Relaxed point defects in GeCdIn3N5 (C2221)

Each is one defect in a periodic cell, named by the atoms that it adds and removes. Nearby atoms may have rearranged, and its site needn't be the most stable one. Unless it was free, the lattice is the bulk crystal's, which may come from another functional.

In in place of one N atom (Cd8Ge8In25N39, charge +1, atomic moments summing to 0.7 μB), loosely relaxed in r2SCAN:
80
Lattice="10.1125 0 0 5.0563 0 9.7189 2.5281 -11.841 0" pbc="T T T"
N 3.82 -7.243 0.028
N 6.314 -4.666 0.039
N 1.304 -4.649 0.036
N 11.426 -9.745 0.117
N 6.474 -9.659 0.166
Ge 12.486 -11.03 0.994
Cd 7.461 -1.169 1.117
Ge 7.612 -10.752 1.192
In 10.128 -8.415 1.216
In 2.518 -5.97 1.21
In 7.637 -5.923 1.179
In 5.009 -3.385 1.177
In 10.119 -3.34 1.152
Cd 2.518 -1.052 1.183
In 5.216 -8.323 1.272
N 8.719 -9.659 2.239
N 8.844 -4.598 2.336
N 8.98 -0.171 2.34
N 3.761 -4.669 2.37
N 4.182 -0.094 2.362
N 6.405 -7.067 2.509
N 11.272 -7.08 2.47
N 6.195 -2.27 2.596
N 11.255 -2.171 2.576
In 3.64 -10.004 2.805
Cd 10.135 -10.752 3.611
In 7.63 -8.422 3.64
In 5.076 -5.823 3.639
In 7.61 -3.45 3.639
In 12.623 -3.447 3.614
Ge 5.141 -1.154 3.624
Ge 10.059 -1.124 3.554
In 10.043 -5.779 3.651
In 12.464 -8.054 3.925
Cd 5.618 -11.111 4.041
N 13.562 -11.653 4.612
N 3.898 -2.158 4.639
N 8.993 -2.169 4.672
N 8.565 -11.835 4.834
N 8.878 -7.14 4.832
N 6.371 -4.658 4.902
N 11.385 -4.638 4.913
N 13.949 -6.964 4.967
N 11.398 -9.599 5.078
N 6.583 -9.568 5.154
Ge 12.606 -10.684 6.019
In 5.038 -3.416 6.018
Ge 7.668 -10.763 6.13
In 5.072 -8.337 6.066
In 7.575 -5.971 6.092
In 10.08 -3.385 6.077
Cd 7.593 -1.066 6.051
Cd 12.583 -1.14 6.07
In 10.047 -8.356 6.153
In 12.6 -5.856 6.198
N 13.777 -9.636 7.03
N 11.693 -11.816 7.214
N 8.755 -9.685 7.192
N 4.07 -0.036 7.209
N 8.834 -4.682 7.253
N 13.899 -4.611 7.289
N 6.329 -7.172 7.376
N 11.345 -7.156 7.379
N 6.198 -2.242 7.364
N 11.229 -2.16 7.441
Cd 15.129 -10.792 8.396
Ge 5.027 -1.189 8.358
Cd 10.138 -10.791 8.542
In 7.574 -8.492 8.545
In 12.667 -8.457 8.48
In 10.072 -5.886 8.545
In 15.184 -5.851 8.507
In 7.578 -3.438 8.471
In 12.598 -3.442 8.507
Ge 10.088 -1.055 8.457
N 8.962 -2.154 9.485
N 14.005 -2.192 9.469
N 5.989 -0.163 9.555
N 13.587 -11.822 9.66
N 13.947 -7.18 9.658

In in place of one N atom (Cd8Ge8In25N39, charge -1, atomic moments summing to 0.7 μB), relaxed in r2SCAN:
80
Lattice="10.1125 0 0 5.0563 0 9.7189 2.5281 -11.841 0" pbc="T T T"
N 1.285 -4.659 0.01
N 0.957 -0.02 0.021
N 11.477 -9.696 0.142
N 6.468 -9.719 0.164
In 4.783 -8.559 0.951
In 7.773 -5.83 1.054
Ge 7.614 -10.788 1.225
Ge 12.559 -10.82 1.195
In 10.122 -8.41 1.208
In 2.51 -5.977 1.193
In 5.049 -3.369 1.202
In 10.179 -3.339 1.204
Cd 2.56 -1.057 1.212
Cd 7.547 -1.105 1.201
N 3.562 -9.75 2.223
N 8.86 -9.807 2.223
N 3.604 -4.509 2.329
N 8.931 -4.599 2.386
N 9.099 -0.064 2.408
N 4.113 -0.004 2.438
N 11.36 -7.179 2.46
In 6.243 -7.245 2.622
N 6.178 -2.197 2.618
N 11.256 -2.101 2.603
Cd 5.083 -10.701 3.598
In 12.652 -8.443 3.626
In 7.593 -3.453 3.621
Ge 5.06 -1.093 3.646
Ge 10.104 -1.062 3.635
Cd 10.182 -10.844 3.707
In 10.13 -5.889 3.653
In 12.546 -3.353 3.688
In 4.74 -5.534 3.834
In 7.89 -8.73 3.867
N 3.914 -2.166 4.683
N 8.981 -2.173 4.656
N 13.609 -11.809 4.819
N 9.046 -7.213 4.94
N 13.799 -7.117 4.885
N 11.383 -4.652 4.935
N 6.034 -0.05 4.88
N 11.527 -9.66 5.049
N 6.338 -4.568 4.977
N 6.467 -9.799 5.142
In 5.052 -8.394 5.959
In 7.607 -5.995 6.001
Cd 12.626 -1.023 6.041
Ge 7.597 -10.87 6.144
Ge 12.666 -10.754 6.06
In 10.089 -3.367 6.076
In 5.06 -3.278 6.135
Cd 7.617 -1.101 6.076
In 10.211 -8.439 6.207
In 12.558 -5.956 6.178
N 8.741 -9.731 7.121
N 13.8 -9.655 7.073
N 6.28 -7.176 7.21
N 8.827 -4.676 7.216
N 13.884 -4.623 7.227
N 11.693 -11.837 7.263
N 4.087 -0.08 7.336
N 11.244 -2.139 7.427
N 11.379 -7.187 7.475
N 6.233 -2.148 7.516
In 7.468 -8.512 8.379
In 15.231 -5.846 8.404
Cd 10.122 -10.846 8.498
Cd 15.147 -10.787 8.473
In 12.703 -8.485 8.545
In 10.086 -5.859 8.538
In 7.612 -3.456 8.495
In 12.638 -3.379 8.458
Ge 5.065 -1.107 8.547
Ge 10.114 -1.075 8.479
N 8.694 -7.173 9.506
N 8.979 -2.161 9.509
N 14.036 -2.194 9.55
N 14.046 -7.172 9.584
N 11.4 -4.592 9.705
N 11.074 -0.02 9.697

In in place of one N atom (Cd8Ge8In25N39, charge -3, atomic moments summing to 0.7 μB), loosely relaxed in r2SCAN:
80
Lattice="10.1125 0 0 5.0563 0 9.7189 2.5281 -11.841 0" pbc="T T T"
N 6.315 -4.646 0.049
N 11.345 -9.753 0.067
N 6.616 -9.649 0.076
N 1.305 -4.656 0.054
In 5.396 -8.144 1.035
Ge 12.458 -10.946 1.056
Ge 7.642 -10.756 1.199
In 10.128 -8.394 1.202
In 2.518 -6.012 1.227
In 7.696 -5.867 1.16
In 5.003 -3.39 1.21
In 10.15 -3.327 1.179
Cd 7.494 -1.204 1.16
Cd 2.501 -0.971 1.245
N 8.746 -9.658 2.244
In 3.847 -9.642 2.402
N 3.754 -4.686 2.376
N 8.863 -4.561 2.359
N 9.008 -0.17 2.369
N 4.202 -0.056 2.4
N 11.242 -7.078 2.487
N 6.496 -7.004 2.493
N 6.176 -2.263 2.627
N 11.26 -2.155 2.61
Cd 10.146 -10.766 3.621
In 7.611 -8.45 3.637
In 5.053 -5.886 3.625
In 12.629 -3.45 3.617
Ge 5.115 -1.118 3.643
Ge 10.065 -1.107 3.609
In 10.048 -5.794 3.672
In 7.579 -3.468 3.658
In 12.44 -8.252 3.894
Cd 5.347 -11.008 3.956
N 3.909 -2.174 4.642
N 8.944 -2.178 4.668
N 8.874 -7.165 4.845
N 13.918 -7.019 4.943
N 6.337 -4.692 4.897
N 11.38 -4.614 4.92
N 11.003 -0.054 4.867
N 6.048 -0.011 4.859
N 6.582 -9.624 5.139
N 11.364 -9.686 5.162
In 5.066 -8.38 6.012
In 5.043 -3.415 6.019
Ge 7.651 -10.785 6.127
Ge 12.583 -10.777 6.065
In 7.561 -5.987 6.088
In 12.606 -5.875 6.142
In 10.082 -3.34 6.062
Cd 12.596 -1.154 6.072
Cd 7.591 -1.071 6.085
In 10.042 -8.379 6.181
N 13.784 -9.682 6.991
N 8.735 -9.712 7.21
N 8.805 -4.63 7.202
N 4.074 -0.064 7.22
N 6.304 -7.201 7.348
N 13.893 -4.617 7.27
N 9.123 -0.005 7.316
N 11.359 -7.15 7.36
N 6.19 -2.244 7.393
N 11.213 -2.178 7.487
Cd 15.097 -10.831 8.382
In 12.748 -8.435 8.407
Ge 5.026 -1.181 8.398
In 10.094 -5.804 8.462
In 15.207 -5.842 8.482
In 7.573 -3.441 8.496
In 12.603 -3.448 8.498
Ge 10.075 -1.087 8.515
Cd 10.117 -10.769 8.618
In 7.56 -8.495 8.557
N 8.928 -2.159 9.547
N 14.01 -2.214 9.483
N 8.869 -7.122 9.608
N 13.964 -7.149 9.635
N 5.953 -0.145 9.602
N 11.081 -0.036 9.698

In in place of one Cd atom (Cd7Ge8In25N40, charge +1), relaxed in r2SCAN:
80
Lattice="10.1125 0 0 5.0563 0 9.7189 2.5281 -11.841 0" pbc="T T T"
N 6.338 -4.658 0.05
N 1.023 -0.025 0.033
N 6.004 -0.005 0.008
N 1.284 -4.667 0.052
N 6.433 -9.671 0.18
N 11.516 -9.683 0.183
Ge 7.575 -10.753 1.204
Ge 12.65 -10.752 1.224
In 5.058 -8.39 1.215
In 10.112 -8.414 1.214
In 2.526 -5.988 1.211
In 7.588 -5.978 1.211
In 5.057 -3.387 1.217
In 10.11 -3.382 1.207
Cd 7.584 -1.066 1.214
In 2.527 -1.046 1.214
N 3.681 -9.672 2.249
N 8.71 -9.687 2.246
N 3.77 -4.672 2.375
N 8.832 -4.657 2.374
N 4.031 -0.025 2.394
N 9.163 -0.003 2.42
N 6.306 -7.175 2.48
N 11.353 -7.188 2.477
N 6.178 -2.167 2.608
N 11.317 -2.13 2.563
Cd 10.115 -10.779 3.643
In 7.586 -8.467 3.646
In 12.641 -8.47 3.647
In 5.06 -5.868 3.648
In 10.112 -5.868 3.639
In 7.582 -3.436 3.634
Ge 5.037 -1.091 3.643
Ge 10.133 -1.063 3.634
Cd 5.053 -10.738 3.69
In 12.65 -3.46 3.652
N 9.001 -2.175 4.637
N 3.901 -2.171 4.678
N 8.868 -7.175 4.806
N 13.923 -7.178 4.81
N 5.999 -0.004 4.839
N 6.344 -4.655 4.906
N 11.391 -4.657 4.904
N 11.085 -0.009 4.868
N 11.502 -9.676 5.042
N 6.451 -9.662 5.053
Cd 7.588 -1.072 6.042
Ge 7.585 -10.765 6.072
Ge 12.641 -10.764 6.073
In 5.054 -8.395 6.083
In 10.116 -8.395 6.066
In 7.586 -5.973 6.071
In 12.642 -5.972 6.073
In 5.056 -3.371 6.073
In 10.113 -3.363 6.071
Cd 12.638 -1.072 6.106
N 8.718 -9.664 7.093
N 13.78 -9.678 7.106
N 8.834 -4.656 7.238
N 13.882 -4.656 7.24
N 6.303 -7.171 7.34
N 11.359 -7.175 7.335
N 4.113 -0.001 7.307
N 9.139 -0.007 7.28
N 6.21 -2.171 7.467
N 11.221 -2.176 7.506
Cd 15.167 -10.779 8.508
Cd 10.115 -10.736 8.46
In 7.583 -8.466 8.498
In 12.64 -8.471 8.498
In 10.115 -5.867 8.5
In 15.163 -5.868 8.503
In 7.576 -3.461 8.491
In 12.643 -3.434 8.508
Ge 5.077 -1.089 8.502
Ge 10.092 -1.064 8.512
N 14.043 -2.164 9.534
N 8.906 -2.129 9.583
N 8.869 -7.18 9.663
N 13.925 -7.188 9.669

In in place of one Ge atom (Cd8Ge7In25N40, charge -1), relaxed in r2SCAN:
80
Lattice="10.1125 0 0 5.0563 0 9.7189 2.5281 -11.841 0" pbc="T T T"
N 11.378 -9.529 0.035
N 1.286 -4.66 0.053
N 6.338 -4.652 0.051
N 6.456 -9.657 0.185
Ge 7.588 -10.758 1.213
In 12.639 -10.772 1.212
In 5.087 -8.371 1.233
In 10.083 -8.361 1.194
In 2.522 -5.99 1.209
In 7.595 -5.943 1.216
In 5.045 -3.378 1.215
In 10.124 -3.342 1.211
Cd 2.549 -1.092 1.23
Cd 7.568 -1.095 1.197
N 8.72 -9.658 2.241
N 3.786 -9.533 2.392
N 3.763 -4.676 2.374
N 8.841 -4.636 2.374
N 4.101 0.001 2.431
N 11.344 -7.165 2.484
N 6.341 -7.142 2.484
N 6.173 -2.195 2.62
N 11.246 -2.18 2.641
N 9.017 -0.147 2.56
In 7.586 -8.468 3.647
In 5.056 -5.872 3.636
In 10.11 -5.848 3.641
In 12.634 -3.454 3.642
In 7.589 -3.428 3.644
Ge 5.056 -1.083 3.645
Cd 5.07 -10.778 3.678
Cd 10.096 -10.765 3.666
In 12.647 -8.425 3.675
Ge 10.076 -1.129 3.698
N 3.906 -2.178 4.659
N 8.982 -2.248 4.744
N 8.875 -7.17 4.801
N 13.931 -7.138 4.842
N 6.343 -4.67 4.878
N 11.402 -4.675 4.92
N 6.01 -0.011 4.872
N 11.067 -0.02 4.866
N 11.5 -9.652 5.047
N 6.463 -9.657 5.066
In 7.591 -5.959 6.049
In 5.04 -3.406 6.03
Ge 7.59 -10.763 6.085
Ge 12.638 -10.762 6.059
In 5.059 -8.389 6.075
In 10.113 -8.391 6.073
In 12.638 -5.974 6.095
In 10.131 -3.404 6.114
Cd 7.586 -1.085 6.075
Cd 12.643 -1.071 6.07
N 8.725 -9.654 7.099
N 13.769 -9.662 7.08
N 13.873 -4.654 7.238
N 11.354 -7.178 7.347
N 6.295 -7.125 7.302
N 8.834 -4.69 7.252
N 4.107 -0.023 7.278
N 9.16 -0.005 7.274
N 6.192 -2.255 7.403
N 11.262 -2.173 7.481
Ge 5.103 -1.13 8.447
Cd 10.134 -10.76 8.481
Cd 15.158 -10.785 8.47
In 12.65 -8.471 8.498
In 7.571 -8.425 8.465
In 10.118 -5.871 8.519
In 15.168 -5.846 8.496
In 7.586 -3.448 8.493
In 12.647 -3.433 8.511
Ge 10.111 -1.082 8.497
N 8.988 -2.197 9.515
N 14.049 -2.175 9.51
N 13.893 -7.133 9.649
N 6.155 -0.143 9.585
N 8.874 -7.178 9.669
N 11.068 -0.005 9.715
